Relaxed crystal structures

LiHf3H8 (Pm-3m), relaxed in r2SCAN:
{"group": "Pm-3m", "cell": {"a": 4.664}, "sites": [["Li", "1a", 0, 0, 0], ["Hf", "3c", 0, 0.5, 0.5], ["H", "8g", 0.2506, 0.2506, 0.2506]]}

LiPdH3 (Pm-3m), relaxed in r2SCAN:
{"group": "Pm-3m", "cell": {"a": 3.48}, "sites": [["Li", "1a", 0, 0, 0], ["Pd", "1b", 0.5, 0.5, 0.5], ["H", "3c", 0, 0.5, 0.5]]}

LiSr2PdH6 (Fm-3m), relaxed in r2SCAN:
{"group": "Fm-3m", "cell": {"a": 7.69}, "sites": [["Pd", "4a", 0, 0, 0], ["Li", "4b", 0.5, 0.5, 0.5], ["Sr", "8c", 0.25, 0.25, 0.25], ["H", "24e", 0.2436, 0, 0]]}

K2LiCuH6 (Fm-3m), relaxed in r2SCAN:
{"group": "Fm-3m", "cell": {"a": 7.711}, "sites": [["Cu", "4a", 0, 0, 0], ["Li", "4b", 0.5, 0.5, 0.5], ["K", "8c", 0.25, 0.25, 0.25], ["H", "24e", 0.2165, 0, 0]]}

Na2LiNiH6 (Fm-3m), relaxed in r2SCAN:
{"group": "Fm-3m", "cell": {"a": 7.054}, "sites": [["Ni", "4a", 0, 0, 0], ["Li", "4b", 0.5, 0.5, 0.5], ["Na", "8c", 0.25, 0.25, 0.25], ["H", "24e", 0.2232, 0, 0]]}

Li3NiH6 (Fm-3m), relaxed in r2SCAN:
{"group": "Fm-3m", "cell": {"a": 6.674}, "sites": [["Ni", "4a", 0, 0, 0], ["Li", "4b", 0.5, 0.5, 0.5], ["Li", "8c", 0.25, 0.25, 0.25], ["H", "24e", 0.2316, 0, 0]]}

Li2NiCuH6 (Fm-3m), relaxed in r2SCAN:
{"group": "Fm-3m", "cell": {"a": 6.565}, "sites": [["Ni", "4a", 0, 0, 0], ["Cu", "4b", 0.5, 0.5, 0.5], ["Li", "8c", 0.25, 0.25, 0.25], ["H", "24e", 0.2407, 0, 0]]}

Li2PdCuH6 (Fm-3m), relaxed in r2SCAN:
{"group": "Fm-3m", "cell": {"a": 6.831}, "sites": [["Pd", "4a", 0, 0, 0], ["Cu", "4b", 0.5, 0.5, 0.5], ["Li", "8c", 0.25, 0.25, 0.25], ["H", "24e", 0.2523, 0, 0]]}

LiMgNiH6 (F-43m), relaxed in r2SCAN:
{"group": "F-43m", "cell": {"a": 6.309}, "sites": [["Ni", "4a", 0, 0, 0], ["Li", "4c", 0.25, 0.25, 0.25], ["Mg", "4d", 0.75, 0.75, 0.75], ["H", "24f", 0.2446, 0, 0]]}

LiMgPdH6 (F-43m), relaxed in r2SCAN:
{"group": "F-43m", "cell": {"a": 6.569}, "sites": [["Pd", "4a", 0, 0, 0], ["Li", "4c", 0.25, 0.25, 0.25], ["Mg", "4d", 0.75, 0.75, 0.75], ["H", "24f", 0.2572, 0, 0]]}
